Relaxed structures from a DFT study of these cases:
- an O vacancy with added NH near the interface of amorphous Al2O3 on amorphous InGaZnO4
- an O vacancy near the interface of amorphous Al2O3 on amorphous InGaZnO4

They can include metastable forms and reference structures, such as a clean host or a free molecule. Learned potentials proposed many of the starting structures, and made any amorphous part.

A periodic cell (Al52Ga20HIn20NO157Zn20, charge +3, net moment 1 μB), relaxed in r2SCAN:
271
Lattice="11 0 0 0 11 0 0 0 25.6374" pbc="T T T"
Ga 8.281 3.727 0.113
O 7.592 9.461 0.216
O 0.299 9.897 0.231
In 2.617 3.969 0.493
Zn 6.87 0.154 0.748
Zn 3.531 0.562 0.709
O 5.738 7.179 0.662
In 9.433 9.086 1.041
Ga 5.71 5.298 1.091
In 3.623 7.533 1.081
O 1.438 7.724 1.147
O 5.825 3.225 1.171
O 9.008 5.213 1.175
In 0.03 6.147 1.242
O 3.861 5.399 1.333
Zn 0.112 2.879 1.614
O 9.153 3.013 1.629
O 3.36 9.829 1.616
O 0.295 0.966 1.694
O 3.023 2.219 1.674
Zn 1.484 9.645 1.83
O 0.954 4.464 2.241
O 5.795 0.297 2.399
O 8.773 10.609 2.435
O 9.653 7.518 2.533
Ga 5.841 2.14 2.588
O 6.412 5.555 2.88
Zn 8.44 5.85 3.042
Ga 10.351 0.277 3.094
O 4.311 7.713 3.102
Ga 2.867 2.051 3.482
O 0.404 9.729 3.485
In 4.269 9.893 3.518
Zn 8.922 2.905 3.585
O 1.046 6.715 3.708
O 7.249 2.08 3.761
O 4.632 2.697 3.909
Zn 5.002 4.713 3.986
Ga 1.357 4.878 4.019
Ga 10.74 7.988 3.977
In 7.363 10.922 4.113
O 2.914 0.382 4.189
O 9.387 4.591 4.303
Zn 2.867 7.141 4.257
In 6.019 7.338 4.319
O 10.15 1.491 4.458
O 1.684 3.022 4.467
O 6.017 9.399 4.511
O 3.227 5.217 4.591
O 7.928 6.9 4.991
Zn 1.599 10.209 5.031
O 2.946 8.843 5.141
O 8.782 10.081 5.435
Ga 5.687 2.442 5.545
O 6.176 4.238 5.568
Zn 0.159 3 5.743
O 10.666 8.162 5.78
O 6.581 0.917 5.909
O 0.877 4.94 5.942
In 8.28 5.003 5.992
O 5.061 6.836 6.163
In 9.761 0.576 6.437
In 2.821 4.097 6.414
O 4.123 2.351 6.626
In 8.659 8.266 6.559
Zn 0.279 6.561 6.742
O 0.837 10.801 6.732
In 3.86 8.297 6.949
O 9.723 2.634 7.007
Zn 2.721 0.944 7.124
O 1.528 2.591 7.291
O 4.126 10.402 7.324
Zn 5.654 5.4 7.39
O 9.397 6.346 7.387
O 1.741 7.697 7.608
In 6.345 10.834 7.628
O 7.445 4.451 7.836
O 7.029 8.828 7.758
Ga 0.802 9.31 7.854
O 8.436 0.431 8.109
O 3.994 4.528 8.11
In 8.12 2.57 8.485
O 6.091 1.883 8.605
Ga 4.417 2.709 8.578
O 10.099 9.1 8.596
In 0.364 3.055 8.925
Zn 8.573 5.545 9.018
O 4.153 8.318 9.111
O 3.333 1.172 9.191
Ga 3.868 10.234 9.218
O 5.896 6.136 9.267
O 1.93 9.769 9.325
O 9.537 3.857 9.622
Zn 2.232 7.625 9.574
In 6.312 8.163 9.61
O 10.926 1.187 9.716
O 5.711 10.374 9.774
In 9.34 10.924 9.936
Ga 9.94 7.938 10.079
Zn 1.621 0.466 10.161
O 8.29 7.083 10.212
O 1.827 3.778 10.303
Ga 4.647 5.269 10.279
O 0.429 6.924 10.264
O 4.612 3.4 10.395
Zn 6.15 1.254 10.496
O 8.086 1.546 10.556
O 3.093 6.339 10.819
Ga 3.114 2.786 11.342
O 9.752 9.382 11.282
In 1.108 5.378 11.48
In 9.236 2.913 11.621
O 2.148 1.283 11.775
O 3.34 9.348 11.815
Zn 7.421 6.27 11.913
Ga 4.211 7.588 11.867
O 5.904 8.506 11.936
O 5.359 5.97 11.964
O 5.205 1.138 12.14
O 10.84 3.934 12.307
O 7.995 4.493 12.327
Zn 5.033 10.279 12.323
O 10.039 1.24 12.846
Ga 0.881 1.218 13.097
N 3.573 3.59 13.057
Ga 9.784 8.861 13.057
O 8.274 7.694 13.187
O 0.575 8.185 13.302
Ga 2.254 9.158 13.312
Zn 3.986 5.45 13.422
O 4.977 3.569 13.527
O 3.387 7.341 13.515
Ga 5.818 1.944 13.643
O 1.13 5.517 13.64
H 3.027 3.205 13.832
Ga 6.689 8.442 13.761
O 7.58 2.368 13.97
Al 7.982 4.111 14.021
O 1.399 10.7 13.967
Al 0.196 4.053 14.08
O 6.267 10.207 14.054
O 1.169 2.59 14.244
O 9.494 9.898 14.525
Al 0.755 6.938 14.575
In 9.213 1.041 14.798
O 9.553 3.961 14.795
O 7.374 5.506 14.954
O 3.113 9.256 15.049
O 5.765 7.623 15.235
O 5.268 1.422 15.368
O 4.121 5.735 15.412
O 10.214 7.154 15.399
Al 3.671 7.569 15.397
Al 1.935 10.412 15.706
Al 6.159 10.92 15.674
O 1.992 6.837 15.78
O 3.066 3.42 15.879
Al 5.813 5.735 15.878
Al 8.662 6.426 15.93
Al 9.864 8.903 15.954
Al 1.405 2.522 16.07
O 0.692 4.291 16.053
Al 2.452 5.081 16.126
O 7.813 0.272 16.223
O 2.231 0.998 16.305
O 10.534 1.912 16.292
O 8.247 8.17 16.324
Al 4.583 2.742 16.42
O 0.451 9.604 16.392
Al 9.843 3.579 16.655
O 5.788 4.066 16.665
O 5.542 9.736 16.803
Al 6.577 8.232 16.946
O 8.91 5.13 17.117
O 8.104 2.771 17.197
O 3.97 7.683 17.313
O 6.638 6.392 17.369
Al 7.302 4.279 17.59
O 2.72 10.14 17.66
Al 7.913 1.13 17.782
O 4.289 1.925 17.936
O 2.533 5.222 17.886
Al 4.206 9.324 17.879
O 1.515 2.576 18.066
Al 0.964 9.557 18.122
Al 2.623 1.039 18.157
Al 2.759 6.884 18.375
O 10.301 3.489 18.485
O 1.387 7.928 18.591
O 10.21 9.073 18.634
O 6.494 0.526 18.657
O 9.354 0.802 18.746
Al 1.18 4.306 18.674
O 6.813 8.512 18.715
Al 10.903 1.799 18.751
O 0.894 0.208 18.851
O 0.113 5.716 18.897
Al 7.233 6.779 19.139
O 7.483 4.706 19.301
Al 9.462 5.012 19.266
Al 10.705 7.411 19.306
O 8.959 6.792 19.358
Al 5.111 1.488 19.478
O 4.591 9.341 19.646
Al 9.495 10.295 19.682
Al 6.414 9.965 19.815
O 3.37 0.836 19.892
O 3.501 6.736 19.973
O 5.988 6.387 20.345
O 5.974 2.811 20.427
O 1.91 4.239 20.361
O 0.471 1.914 20.5
O 8.012 10.202 20.545
Al 0.993 0.186 20.757
Al 6.168 4.625 20.775
Al 4.884 7.753 20.765
O 5.616 0.354 20.925
O 2.064 9.736 20.852
O 9.797 4.643 20.979
O 0.136 7.441 21.02
Al 3.76 10.415 20.988
Al 2.986 5.47 21.083
O 10.455 10.377 21.11
Al 1.336 3.007 21.512
O 6.239 8.777 21.474
O 4.412 4.562 21.652
Al 6.586 1.707 21.762
Al 0.097 5.76 21.848
Al 1.679 8.151 21.782
O 3.654 8.302 22.002
O 1.883 6.291 22.181
Al 7.638 9.582 22.153
O 8.247 2.291 22.258
O 7.199 4.822 22.291
Al 8.871 4.126 22.412
O 2.726 2.426 22.498
O 1.025 0.434 22.572
O 0.525 4.012 22.67
O 3.894 10.925 22.786
Al 4.165 3.346 22.917
Al 10.635 10.199 22.886
O 9.092 9.043 23.002
O 7.112 0.098 23.114
O 5.618 2.337 23.139
O 9.843 5.957 23.096
Al 2.492 0.843 23.335
O 0.783 8.818 23.291
O 5.063 6.474 23.573
Al 4.172 7.938 23.631
Al 6.6 5.759 23.681
Al 8.477 1.359 23.781
Al 9.323 7.443 23.784
Al 5.381 10.847 23.758
O 9.959 0.447 24.174
O 9.318 3.649 24.175
O 7.621 7.134 24.21
O 5.405 9.136 24.245
Al 0.093 3.957 24.341
O 4.077 3.462 24.683
O 2.867 8.058 24.777
O 2.149 0.547 24.995
Al 5.703 2.62 25.044
Al 1.077 8.374 25.024
O 6.689 4.613 25.085
O 7.53 1.942 25.205
Al 6.584 8.199 25.187
O 5.213 0.797 25.268
O 0.54 2.558 25.314
O 1.009 5.133 25.275
O 10.285 7.624 25.28
Al 0.411 0.733 25.462

A periodic cell (Al52Ga20HIn20NO157Zn20, charge +4, net moment 2 μB), relaxed in HSE06:
271
Lattice="11 0 0 0 11 0 0 0 25.6374" pbc="T T T"
O 0.231 9.9 0.237
Ga 8.312 3.692 0.276
O 7.545 9.461 0.303
O 5.535 7.165 0.354
In 2.58 3.957 0.463
Zn 6.864 0.233 0.654
Zn 3.531 0.547 0.655
Ga 5.67 5.333 0.985
O 8.922 5.3 1.007
In 10.912 6.12 1.107
In 3.526 7.516 1.081
O 1.369 7.704 1.11
In 9.396 9.07 1.063
O 5.897 3.293 1.155
O 3.826 5.385 1.332
O 3.099 2.229 1.628
O 9.123 2.647 1.597
Zn 0.024 2.89 1.61
O 3.316 9.838 1.618
O 0.433 0.955 1.732
Zn 1.439 9.658 1.807
O 0.891 4.509 2.186
O 5.805 0.319 2.358
Ga 5.772 2.152 2.522
O 9.642 7.509 2.518
O 8.799 10.565 2.512
O 6.375 5.688 2.769
Zn 8.415 5.793 2.846
Ga 10.367 0.317 3.053
O 4.325 7.748 3.058
Ga 2.848 2.045 3.417
Zn 8.845 2.89 3.47
O 0.385 9.732 3.484
In 4.268 9.932 3.474
O 7.133 2.136 3.774
Zn 4.96 4.765 3.839
O 1.076 6.762 3.752
O 4.592 2.744 3.851
Ga 1.347 4.92 3.948
Ga 10.723 7.983 3.948
In 7.367 10.965 4.088
O 2.938 0.419 4.229
O 9.306 4.584 4.205
Zn 2.898 7.168 4.249
In 6.045 7.403 4.263
O 1.668 3.053 4.352
O 10.111 1.461 4.476
O 5.998 9.467 4.496
O 3.216 5.235 4.575
O 7.896 6.968 5.029
Zn 1.592 10.193 4.978
O 2.981 8.876 5.133
Ga 5.759 2.51 5.401
O 6.16 4.325 5.436
Zn 0.132 2.964 5.609
O 8.622 10.097 5.587
O 10.62 8.172 5.757
O 6.68 1.038 5.917
O 0.841 4.913 5.883
In 8.271 5.058 5.888
O 5.117 6.909 6.122
In 2.784 4.038 6.31
In 9.792 0.536 6.43
O 4.2 2.384 6.578
In 8.644 8.242 6.59
Zn 0.279 6.562 6.667
O 0.858 10.763 6.712
In 3.889 8.322 6.902
Zn 2.766 0.933 6.996
O 9.784 2.591 7.031
O 1.54 2.526 7.135
Zn 5.694 5.386 7.203
O 4.306 10.396 7.329
O 9.382 6.324 7.355
In 6.457 10.789 7.47
O 1.753 7.692 7.588
O 7.421 4.403 7.7
Ga 0.849 9.304 7.851
O 4.026 4.559 7.984
O 7.098 8.864 7.955
O 8.464 0.437 8.116
In 8.059 2.533 8.41
Ga 4.433 2.586 8.489
O 10.177 9.109 8.643
O 6.086 1.731 8.658
In 0.229 3.01 8.707
Zn 8.515 5.503 8.951
O 4.196 8.299 9.008
O 3.302 1.119 9.06
Ga 3.921 10.226 9.191
O 5.957 6.033 9.345
O 2.003 9.761 9.33
Zn 2.285 7.652 9.55
O 9.39 3.779 9.574
O 10.922 1.191 9.683
In 6.25 8.06 9.68
Ga 4.396 5.191 9.751
O 1.677 3.912 9.891
In 9.367 10.903 9.918
Zn 1.632 0.504 10.085
Ga 10.06 7.958 10.113
O 4.439 3.384 10.246
O 8.44 7.054 10.194
O 5.508 10.254 10.255
O 0.57 6.995 10.397
Zn 6.152 1.189 10.558
O 8.077 1.441 10.618
O 3.307 6.359 10.723
Ga 2.824 2.968 11.098
O 9.808 9.405 11.314
In 1.146 5.312 11.456
In 9.221 2.856 11.56
O 2.143 1.379 11.713
Zn 8 6.387 11.973
Ga 4.106 7.478 11.978
O 5.933 7.771 11.988
O 3.373 9.227 11.977
O 10.971 3.674 12.105
O 5.211 1.318 12.233
Zn 4.935 10.404 12.28
O 2.693 4.218 12.405
O 8.293 4.589 12.433
O 5.619 4.79 12.415
O 10.07 1.268 12.925
Ga 0.922 1.315 13.09
Ga 9.808 9.013 13.119
O 8.331 7.838 13.244
Ga 2.151 9.149 13.34
N 5.445 4.136 13.433
O 0.524 8.229 13.459
O 0.63 5.593 13.606
O 3.413 7.028 13.573
Ga 5.867 2.167 13.652
Ga 6.619 8.331 13.739
Al 0.114 3.964 13.832
Zn 3.499 5.042 13.821
O 6.128 10.109 13.926
O 1.434 10.75 13.935
O 7.634 2.443 13.988
Al 8.11 4.161 14.109
O 1.15 2.66 14.326
O 9.526 9.981 14.621
Al 0.591 6.913 14.692
In 9.257 1.105 14.857
O 9.67 3.86 14.859
O 7.468 5.538 15.021
O 3.018 9.131 15.03
H 3.06 1.269 15.225
O 5.731 7.568 15.243
O 5.211 1.514 15.294
Al 3.632 7.471 15.416
Al 6.109 10.931 15.532
O 4.128 5.68 15.605
O 10.153 7.202 15.643
O 1.955 6.705 15.74
Al 1.91 10.342 15.702
O 2.426 1.037 15.913
O 3.103 3.443 15.93
Al 5.865 5.708 15.89
O 7.724 0.324 16.129
Al 1.405 2.558 16.13
Al 9.816 8.958 16.055
Al 8.571 6.503 16.189
O 10.628 1.859 16.381
Al 2.453 5.08 16.352
O 8.166 8.294 16.357
O 0.445 9.646 16.43
Al 4.603 2.751 16.55
O 0.761 4.265 16.488
Al 9.934 3.562 16.721
O 5.849 4.027 16.7
O 5.475 9.784 16.687
Al 6.487 8.277 16.925
O 8.181 2.7 17.179
O 8.94 5.063 17.174
O 6.744 6.407 17.326
O 3.936 7.744 17.333
Al 7.372 4.173 17.618
O 2.683 10.293 17.553
Al 7.881 1.066 17.756
Al 4.175 9.421 17.837
O 4.267 1.858 18.008
O 1.573 2.427 18.046
O 2.617 5.267 18.068
Al 0.963 9.542 18.159
Al 2.644 1.025 18.442
O 6.479 0.512 18.643
O 10.338 3.44 18.552
Al 1.125 4.304 18.606
Al 2.874 6.935 18.551
O 1.444 7.935 18.638
O 10.215 9.041 18.608
O 9.347 0.712 18.682
Al 10.881 1.734 18.735
O 6.686 8.498 18.681
O 0.895 0.168 18.897
O 0.079 5.72 18.874
Al 7.192 6.821 19.134
O 7.509 4.618 19.301
Al 9.436 5.01 19.258
O 8.921 6.801 19.282
Al 10.693 7.389 19.301
O 4.514 9.546 19.545
Al 5.14 1.412 19.567
Al 9.455 10.24 19.674
Al 6.315 9.903 19.834
O 3.354 0.846 20.063
O 3.578 6.728 20.148
O 1.842 4.203 20.34
O 5.994 2.766 20.45
O 6.044 6.295 20.354
O 0.431 1.876 20.488
O 7.966 10.094 20.481
Al 0.914 0.159 20.8
Al 6.215 4.544 20.761
O 1.944 9.698 20.816
O 5.681 0.333 20.957
O 9.758 4.701 20.972
O 0.06 7.429 21.026
Al 3.675 10.252 21.037
Al 2.932 5.395 21.099
O 10.365 10.383 21.129
Al 4.987 7.442 21.247
Al 1.266 2.989 21.497
O 6.209 8.753 21.454
O 4.374 4.498 21.657
Al 6.653 1.657 21.793
Al 1.6 8.148 21.783
Al 0.042 5.757 21.852
O 3.6 8.481 22
Al 7.595 9.626 22.141
O 8.272 2.359 22.233
O 1.831 6.287 22.159
O 7.173 4.824 22.297
Al 8.865 4.193 22.431
O 2.631 2.429 22.526
O 0.968 0.41 22.58
O 0.438 3.996 22.645
O 3.851 10.955 22.778
Al 4.126 3.266 22.889
Al 10.559 10.21 22.916
O 5.094 6.739 23.034
O 9.035 9.057 23.014
O 7.118 0.148 23.058
O 5.569 2.247 23.122
O 9.758 5.917 23.116
Al 2.437 0.829 23.324
O 0.723 8.819 23.285
Al 6.511 5.825 23.606
Al 4.136 8.145 23.64
Al 5.383 0.027 23.684
Al 8.634 1.641 23.832
Al 9.251 7.442 23.771
O 9.964 0.51 24.202
O 9.309 3.515 24.198
O 7.53 7.188 24.158
O 5.404 9.277 24.216
Al 0.085 3.909 24.332
O 4.058 3.495 24.644
O 2.83 8.073 24.763
O 2.12 0.499 24.979
Al 5.716 2.714 25.013
O 6.547 4.654 24.977
Al 1.018 8.388 25.013
Al 6.549 8.293 25.146
O 7.486 2.005 25.17
O 0.992 5.119 25.211
O 10.232 7.651 25.24
O 5.199 0.87 25.262
O 0.591 2.558 25.332
Al 0.414 0.734 25.489

A periodic cell (Al52Ga20HIn20NO157Zn20, charge +3, net moment 1 μB), relaxed in HSE06:
271
Lattice="11 0 0 0 11 0 0 0 25.6374" pbc="T T T"
O 0.234 9.896 0.236
Ga 8.324 3.685 0.269
O 7.55 9.458 0.3
O 5.545 7.168 0.36
In 2.579 3.949 0.459
Zn 6.855 0.224 0.647
Zn 3.532 0.542 0.646
Ga 5.67 5.329 0.987
O 8.924 5.292 1.012
In 10.916 6.112 1.102
In 3.529 7.512 1.07
O 1.37 7.697 1.1
In 9.4 9.065 1.063
O 5.89 3.282 1.163
O 3.824 5.383 1.315
O 3.09 2.221 1.621
O 9.123 2.64 1.597
Zn 0.023 2.878 1.607
O 3.323 9.826 1.601
O 0.429 0.944 1.732
Zn 1.447 9.653 1.804
O 0.894 4.494 2.179
O 5.806 0.306 2.351
Ga 5.789 2.137 2.531
O 9.647 7.497 2.512
O 8.812 10.549 2.52
O 6.374 5.666 2.771
Zn 8.421 5.777 2.856
O 4.329 7.733 3.045
Ga 10.378 0.3 3.068
Ga 2.846 2.028 3.41
Zn 8.853 2.866 3.476
O 0.397 9.714 3.483
In 4.279 9.914 3.46
O 1.086 6.743 3.727
O 7.147 2.106 3.78
O 4.592 2.714 3.854
Zn 4.967 4.737 3.852
Ga 1.346 4.901 3.945
Ga 10.734 7.963 3.939
In 7.38 10.947 4.1
O 2.932 0.39 4.191
O 9.311 4.562 4.207
Zn 2.907 7.142 4.234
In 6.051 7.378 4.253
O 1.666 3.033 4.352
O 10.12 1.443 4.491
O 6.013 9.439 4.471
O 3.216 5.209 4.57
O 7.9 6.933 5.022
Zn 1.604 10.172 4.984
O 2.986 8.849 5.118
Ga 5.728 2.478 5.425
O 6.159 4.286 5.435
Zn 0.127 2.951 5.618
O 8.65 10.092 5.587
O 10.615 8.136 5.741
O 6.635 0.993 5.912
O 0.836 4.908 5.872
In 8.289 5.028 5.901
O 5.106 6.873 6.097
In 2.769 4.022 6.317
In 9.8 0.528 6.469
O 4.175 2.368 6.599
In 8.65 8.223 6.579
Zn 0.276 6.549 6.689
O 0.877 10.742 6.717
In 3.887 8.293 6.888
Zn 2.728 0.927 7.04
O 9.749 2.597 7.028
O 1.512 2.531 7.15
Zn 5.697 5.359 7.185
O 4.295 10.367 7.321
O 9.377 6.299 7.367
In 6.442 10.765 7.489
O 1.74 7.681 7.602
O 7.412 4.386 7.696
O 7.084 8.825 7.903
Ga 0.861 9.305 7.892
O 4.024 4.549 7.983
O 8.438 0.426 8.127
In 8.034 2.523 8.445
Ga 4.406 2.578 8.53
O 10.17 9.109 8.633
O 6.06 1.734 8.678
In 0.166 3.009 8.722
Zn 8.482 5.491 8.979
O 4.199 8.248 8.973
O 3.31 1.082 9.054
Ga 3.925 10.171 9.182
O 5.988 6.003 9.34
O 2.017 9.734 9.365
O 10.967 1.1 9.511
O 9.332 3.758 9.623
Zn 2.287 7.605 9.568
Ga 4.398 5.206 9.733
In 6.266 8.038 9.659
O 1.557 3.978 9.887
In 9.382 10.92 9.938
Zn 1.661 0.507 10.098
Ga 10.039 7.988 10.123
O 8.421 7.089 10.181
O 5.548 10.17 10.192
O 4.356 3.416 10.283
O 0.535 7.003 10.398
Zn 6.143 1.103 10.549
O 8.059 1.418 10.606
O 3.356 6.365 10.716
Ga 2.707 3.082 11.115
O 9.847 9.435 11.325
In 0.892 5.308 11.496
O 2.087 1.454 11.693
In 9.047 2.839 11.697
Zn 7.989 6.456 11.995
Ga 4.142 7.441 11.995
O 5.977 7.708 12.016
O 3.402 9.187 11.968
O 5.181 1.192 12.18
O 10.845 3.613 12.16
Zn 4.959 10.317 12.312
O 2.465 4.321 12.406
O 8.222 4.659 12.416
O 10.058 1.171 12.9
Ga 0.901 1.307 13.093
O 8.383 7.915 13.226
Ga 9.847 9.094 13.157
Ga 2.186 9.113 13.347
O 0.538 8.242 13.479
Ga 5.8 2.111 13.586
N 5.107 3.884 13.597
O 0.336 5.62 13.633
O 3.423 7.007 13.575
O 7.612 2.419 13.782
Zn 3.52 5.009 13.766
Ga 6.678 8.321 13.774
Al 0.006 3.945 13.894
O 6.162 10.086 13.939
O 1.503 10.749 13.905
O 6.079 4.669 14.04
Al 7.948 4.226 14.108
O 1.082 2.646 14.342
Al 0.55 6.924 14.721
O 9.555 10.03 14.678
In 9.236 1.184 14.845
O 9.535 3.69 14.874
O 3.051 9.116 15.033
O 7.742 5.696 15.116
O 5.773 7.553 15.236
H 3.132 1.27 15.31
O 5.204 1.456 15.291
Al 3.645 7.439 15.426
Al 6.13 10.919 15.541
O 4.149 5.696 15.656
Al 5.946 5.674 15.709
O 1.957 6.679 15.695
Al 1.951 10.35 15.679
O 10.229 7.293 15.793
O 2.424 1.044 15.926
O 3.106 3.428 15.936
O 7.727 0.394 16.128
Al 1.41 2.57 16.135
Al 9.842 9.034 16.14
Al 2.498 5.078 16.332
Al 8.669 6.573 16.328
O 0.746 4.271 16.44
O 8.189 8.355 16.43
O 0.497 9.702 16.436
O 10.643 1.848 16.466
Al 4.645 2.762 16.509
Al 9.918 3.552 16.747
O 5.897 4.02 16.656
O 5.511 9.763 16.696
Al 6.496 8.232 16.933
O 8.184 2.752 17.245
O 9.012 5.081 17.262
O 6.768 6.372 17.33
O 3.934 7.752 17.34
Al 7.368 4.263 17.609
O 2.733 10.306 17.563
Al 7.885 1.103 17.766
Al 4.21 9.416 17.844
O 4.306 1.881 17.99
O 1.607 2.455 18.051
O 2.608 5.271 18.058
Al 1.014 9.566 18.148
Al 2.683 1.049 18.413
Al 2.881 6.933 18.543
O 10.377 3.452 18.572
Al 1.14 4.305 18.611
O 1.46 7.952 18.642
O 10.236 9.065 18.565
O 6.495 0.504 18.651
O 9.349 0.721 18.685
Al 10.9 1.734 18.679
O 6.659 8.467 18.7
O 0.921 0.183 18.885
O 0.117 5.735 18.911
Al 7.196 6.791 19.137
Al 9.461 5.026 19.233
O 7.498 4.67 19.314
O 8.939 6.831 19.251
Al 10.713 7.411 19.285
Al 5.162 1.423 19.553
O 4.527 9.545 19.562
Al 9.463 10.243 19.654
Al 6.327 9.898 19.831
O 3.388 0.861 20.044
O 3.584 6.73 20.146
O 1.862 4.201 20.345
O 6.006 2.783 20.447
O 6.053 6.314 20.39
O 0.436 1.88 20.471
O 7.981 10.067 20.471
Al 0.911 0.173 20.782
Al 6.225 4.561 20.763
O 1.951 9.719 20.813
O 5.709 0.348 20.963
O 9.746 4.726 20.962
O 0.059 7.46 21.019
Al 3.679 10.271 21.023
Al 2.938 5.399 21.099
O 10.371 10.38 21.114
Al 4.986 7.463 21.245
Al 1.264 2.989 21.485
O 6.202 8.776 21.482
O 4.379 4.504 21.669
Al 6.662 1.68 21.779
Al 0.036 5.774 21.827
Al 1.605 8.159 21.773
O 3.591 8.485 22
O 1.823 6.293 22.146
Al 7.606 9.633 22.136
O 8.281 2.364 22.228
O 7.178 4.82 22.309
Al 8.877 4.198 22.427
O 2.628 2.432 22.527
O 0.963 0.418 22.57
O 0.42 3.989 22.631
O 3.853 10.962 22.768
Al 4.128 3.261 22.886
Al 10.566 10.211 22.901
O 5.094 6.752 23.045
O 9.042 9.059 23.012
O 7.15 0.16 23.069
O 5.572 2.236 23.119
O 9.767 5.925 23.11
Al 2.434 0.828 23.316
O 0.731 8.827 23.281
Al 6.508 5.827 23.607
Al 4.139 8.161 23.636
Al 5.393 0.046 23.665
Al 8.612 1.609 23.819
Al 9.254 7.444 23.767
O 9.963 0.503 24.198
O 9.308 3.522 24.2
O 7.534 7.187 24.158
O 5.407 9.292 24.217
Al 0.084 3.901 24.322
O 4.059 3.486 24.642
O 2.833 8.079 24.759
O 2.118 0.493 24.971
Al 5.716 2.714 25.019
O 6.539 4.654 24.981
Al 1.02 8.389 25.007
Al 6.55 8.295 25.14
O 7.486 2.004 25.169
O 0.993 5.11 25.205
O 10.235 7.649 25.236
O 5.2 0.87 25.255
O 0.589 2.551 25.328
Al 0.411 0.728 25.485
